Relaxed crystal structures

CuSi2 (Cmcm), relaxed in r2SCAN:
{"group": "Cmcm", "cell": {"a": 3.8, "b": 14.329, "c": 3.724}, "sites": [["Cu", "4c", 0, 0.7454, 0.25], ["Si", "4c", 0, 0.3552, 0.25], ["Si", "4c", 0, 0.9508, 0.25]]}

CuSi2 (P-3m1), relaxed in r2SCAN:
{"group": "P-3m1", "cell": {"a": 3.862, "c": 15.784}, "sites": [["Cu", "2d", "1/3", "2/3", -0.0226], ["Cu", "2c", 0, 0, 0.0816], ["Si", "2d", "2/3", "1/3", 0.1709], ["Si", "2d", "1/3", "2/3", 0.2262], ["Si", "2d", "1/3", "2/3", 0.3764], ["Si", "2c", 0, 0, 0.4252]]}

CuSi2 (P-3m1), relaxed in r2SCAN:
{"group": "P-3m1", "cell": {"a": 3.815, "c": 7.792}, "sites": [["Cu", "2d", "1/3", "2/3", 0.0734], ["Si", "2d", "2/3", "1/3", 0.2334], ["Si", "2c", 0, 0, 0.3467]]}

CuSi2 (Pmma), relaxed in r2SCAN:
{"group": "Pmma", "cell": {"a": 3.832, "b": 3.819, "c": 88.411}, "sites": [["Cu", "2e", 0.25, 0, 0.0095], ["Cu", "2f", 0.75, 0.5, 0.0092], ["Si", "2e", 0.75, 0, 0.027], ["Cu", "2f", 0.25, 0.5, 0.0269], ["Cu", "2e", 0.25, 0, 0.0453], ["Cu", "2f", 0.75, 0.5, 0.0452], ["Cu", "2e", 0.75, 0, 0.0634], ["Si", "2f", 0.25, 0.5, 0.0635], ["Cu", "2e", 0.25, 0, 0.0817], ["Cu", "2f", 0.75, 0.5, 0.0819], ["Si", "2e", 0.75, 0, 0.1001], ["Cu", "2f", 0.25, 0.5, 0.1002], ["Cu", "2e", 0.25, 0, 0.1181], ["Cu", "2f", 0.75, 0.5, 0.1176], ["Cu", "2e", 0.75, 0, 0.1367], ["Cu", "2f", 0.25, 0.5, 0.1365], ["Si", "2e", 0.25, 0, 0.1521], ["Si", "2e", 0.75, 0, 0.1676], ["Si", "2f", 0.75, 0.5, 0.183], ["Si", "2f", 0.25, 0.5, 0.1984], ["Si", "2e", 0.25, 0, 0.2139], ["Si", "2e", 0.75, 0, 0.2293], ["Si", "2f", 0.75, 0.5, 0.2448], ["Si", "2f", 0.25, 0.5, 0.2603], ["Si", "2e", 0.25, 0, 0.2758], ["Si", "2e", 0.75, 0, 0.2912], ["Si", "2f", 0.75, 0.5, 0.3067], ["Si", "2f", 0.25, 0.5, 0.3221], ["Si", "2e", 0.25, 0, 0.3376], ["Si", "2e", 0.75, 0, 0.3531], ["Si", "2f", 0.75, 0.5, 0.3686], ["Si", "2f", 0.25, 0.5, 0.384], ["Si", "2e", 0.25, 0, 0.3995], ["Si", "2e", 0.75, 0, 0.4149], ["Si", "2f", 0.75, 0.5, 0.4304], ["Si", "2f", 0.25, 0.5, 0.4459], ["Si", "2e", 0.25, 0, 0.4613], ["Si", "2e", 0.75, 0, 0.4768], ["Si", "2f", 0.75, 0.5, 0.4923]]}

CuSi2 (P-3m1), relaxed in r2SCAN:
{"group": "P-3m1", "cell": {"a": 3.932, "c": 96.297}, "sites": [["Cu", "2d", "1/3", "2/3", 0.0057], ["Si", "2c", 0, 0, 0.0146], ["Cu", "2d", "2/3", "1/3", 0.0211], ["Cu", "2d", "1/3", "2/3", 0.0313], ["Cu", "2c", 0, 0, 0.0411], ["Si", "2d", "2/3", "1/3", 0.0488], ["Cu", "2d", "1/3", "2/3", 0.0572], ["Cu", "2c", 0, 0, 0.067], ["Cu", "2d", "2/3", "1/3", 0.0761], ["Si", "2d", "1/3", "2/3", 0.0836], ["Cu", "2c", 0, 0, 0.0927], ["Cu", "2d", "2/3", "1/3", 0.1025], ["Cu", "2d", "1/3", "2/3", 0.1105], ["Si", "2c", 0, 0, 0.1186], ["Cu", "2d", "2/3", "1/3", 0.1287], ["Cu", "2d", "1/3", "2/3", 0.1363], ["Cu", "2c", 0, 0, 0.1444], ["Si", "2d", "2/3", "1/3", 0.1552], ["Si", "2d", "1/3", "2/3", 0.1642], ["Si", "2d", "1/3", "2/3", 0.1889], ["Si", "2c", 0, 0, 0.1965], ["Si", "2c", 0, 0, 0.221], ["Si", "2d", "2/3", "1/3", 0.2288], ["Si", "2d", "2/3", "1/3", 0.2534], ["Si", "2d", "1/3", "2/3", 0.2612], ["Si", "2d", "1/3", "2/3", 0.2857], ["Si", "2c", 0, 0, 0.2936], ["Si", "2c", 0, 0, 0.3181], ["Si", "2d", "2/3", "1/3", 0.3259], ["Si", "2d", "2/3", "1/3", 0.3504], ["Si", "2d", "1/3", "2/3", 0.3583], ["Si", "2d", "1/3", "2/3", 0.3828], ["Si", "2c", 0, 0, 0.3907], ["Si", "2c", 0, 0, 0.4152], ["Si", "2d", "2/3", "1/3", 0.423], ["Si", "2d", "2/3", "1/3", 0.4475], ["Si", "2d", "1/3", "2/3", 0.4554], ["Si", "2d", "1/3", "2/3", 0.4799], ["Si", "2c", 0, 0, 0.4877]]}

CuSi2 (Cmcm), relaxed in r2SCAN:
{"group": "Cmcm", "cell": {"a": 3.89, "b": 12.118, "c": 12.026}, "sites": [["Si", "8f", 0, 0.2565, 0.565], ["Si", "8f", 0, 0.5709, 0.3458], ["Si", "8f", 0, 0.0227, 0.5951], ["Cu", "8f", 0, 0.3458, 0.3747], ["Cu", "4c", 0, 0.8322, 0.25]]}

NiSi2 (Cmcm), relaxed in r2SCAN:
{"group": "Cmcm", "cell": {"a": 3.815, "b": 11.477, "c": 12.141}, "sites": [["Si", "8f", 0, 0.2659, 0.5697], ["Si", "8f", 0, 0.5515, 0.3429], ["Si", "8f", 0, 0.0416, 0.5901], ["Ni", "8f", 0, 0.3415, 0.3891], ["Ni", "4c", 0, 0.8126, 0.25]]}

CuSi2 (I-4m2), relaxed in r2SCAN:
{"group": "I-4m2", "cell": {"a": 3.841, "c": 61.688}, "sites": [["Si", "2a", 0, 0, 0], ["Cu", "2b", 0, 0, 0.5], ["Cu", "4f", 0, 0.5, 0.0255], ["Cu", "4f", 0.5, 0, 0.0247], ["Cu", "4e", 0, 0, 0.0518], ["Cu", "4e", 0.5, 0.5, 0.0513], ["Si", "4f", 0, 0.5, 0.0734], ["Si", "4e", 0, 0, 0.0955], ["Si", "4f", 0.5, 0, 0.1174], ["Si", "4e", 0.5, 0.5, 0.1395], ["Si", "4f", 0, 0.5, 0.1616], ["Si", "4e", 0, 0, 0.1837], ["Si", "4f", 0.5, 0, 0.2058], ["Si", "4e", 0.5, 0.5, 0.2279], ["Si", "2c", 0, 0.5, 0.25]]}

CuSi2 (Cmcm), relaxed in r2SCAN:
{"group": "Cmcm", "cell": {"a": 3.84, "b": 178.241, "c": 3.829}, "sites": [["Cu", "4c", 0.5, 0.2499, 0.25], ["Cu", "4c", 0, 0.259, 0.25], ["Cu", "4c", 0.5, 0.259, 0.75], ["Si", "4c", 0.5, 0.2677, 0.25], ["Cu", "4c", 0, 0.2678, 0.75], ["Cu", "4c", 0, 0.2764, 0.25], ["Cu", "4c", 0.5, 0.2766, 0.75], ["Cu", "4c", 0.5, 0.2857, 0.25], ["Cu", "4c", 0, 0.2856, 0.75], ["Si", "4c", 0, 0.2944, 0.25], ["Cu", "4c", 0.5, 0.2945, 0.75], ["Cu", "4c", 0.5, 0.3034, 0.25], ["Cu", "4c", 0, 0.303, 0.75], ["Cu", "4c", 0, 0.3125, 0.25], ["Cu", "4c", 0.5, 0.3124, 0.75], ["Si", "4c", 0.5, 0.3201, 0.25], ["Si", "4c", 0, 0.3278, 0.25], ["Si", "4c", 0, 0.3354, 0.75], ["Si", "4c", 0.5, 0.343, 0.75], ["Si", "4c", 0.5, 0.3507, 0.25], ["Si", "4c", 0, 0.3583, 0.25], ["Si", "4c", 0, 0.366, 0.75], ["Si", "4c", 0.5, 0.3737, 0.75], ["Si", "4c", 0.5, 0.3813, 0.25], ["Si", "4c", 0, 0.389, 0.25], ["Si", "4c", 0, 0.3966, 0.75], ["Si", "4c", 0.5, 0.4043, 0.75], ["Si", "4c", 0.5, 0.412, 0.25], ["Si", "4c", 0, 0.4196, 0.25], ["Si", "4c", 0, 0.4273, 0.75], ["Si", "4c", 0.5, 0.4349, 0.75], ["Si", "4c", 0.5, 0.4426, 0.25], ["Si", "4c", 0, 0.4502, 0.25], ["Si", "4c", 0, 0.4579, 0.75], ["Si", "4c", 0.5, 0.4655, 0.75], ["Si", "4c", 0.5, 0.4732, 0.25], ["Si", "4c", 0, 0.4809, 0.25], ["Si", "4c", 0, 0.4885, 0.75], ["Si", "4c", 0.5, 0.4962, 0.75]]}

CuSi2 (P-3), relaxed in r2SCAN:
{"group": "P-3", "cell": {"a": 6.647, "c": 25.149}, "sites": [["Cu", "1a", 0, 0, 0], ["Cu", "6g", 0.4274, 0.1443, -0.0024], ["Si", "2d", "1/3", "2/3", 0.082], ["Cu", "6g", 0.7654, 0.8114, 0.0827], ["Cu", "6g", 0.9018, 0.5182, 0.0828], ["Si", "2d", "1/3", "2/3", 0.1762], ["Si", "2c", 0, 0, 0.1662], ["Si", "2d", "2/3", "1/3", 0.1653], ["Si", "6g", 0.6722, 0.006, 0.2026], ["Si", "6g", 0.6688, 0.0024, 0.2966], ["Si", "6g", 0.3331, -0.0014, 0.328], ["Si", "6g", 0.3331, -0.0009, 0.4217], ["Si", "2c", 0, 0, 0.4531], ["Si", "2d", "1/3", "2/3", 0.4536], ["Si", "2d", "2/3", "1/3", 0.4528]]}

CuSi2 (C2/m), relaxed in r2SCAN:
{"group": "C2/m", "cell": {"a": 12.784, "b": 3.852, "c": 32.308, "beta": 91.36}, "sites": [["Cu", "4i", 0.0365, 0, 0.1189], ["Cu", "4i", 0.0426, 0, 0.9621], ["Cu", "4i", 0.1619, 0, 0.8733], ["Cu", "4i", 0.2189, 0, 0.1017], ["Cu", "4i", 0.236, 0, 0.9466], ["Cu", "4i", 0.3362, 0, 0.0129], ["Cu", "4i", 0.4266, 0, 0.9343], ["Cu", "4i", 0.4606, 0, 0.1529], ["Si", "4i", 0.0314, 0, 0.2533], ["Si", "4i", 0.039, 0, 0.3924], ["Si", "4i", 0.0623, 0, 0.8093], ["Si", "4i", 0.1338, 0, 0.4558], ["Si", "4i", 0.1423, 0, 0.5955], ["Si", "4i", 0.1424, 0, 0.0292], ["Si", "4i", 0.2112, 0, 0.2389], ["Si", "4i", 0.2372, 0, 0.6591], ["Si", "4i", 0.2477, 0, 0.7993], ["Si", "4i", 0.306, 0, 0.3026], ["Si", "4i", 0.3146, 0, 0.4426], ["Si", "4i", 0.3515, 0, 0.8616], ["Si", "4i", 0.3953, 0, 0.0825], ["Si", "4i", 0.4094, 0, 0.5061], ["Si", "4i", 0.4177, 0, 0.6456], ["Si", "4i", 0.4873, 0, 0.291]]}
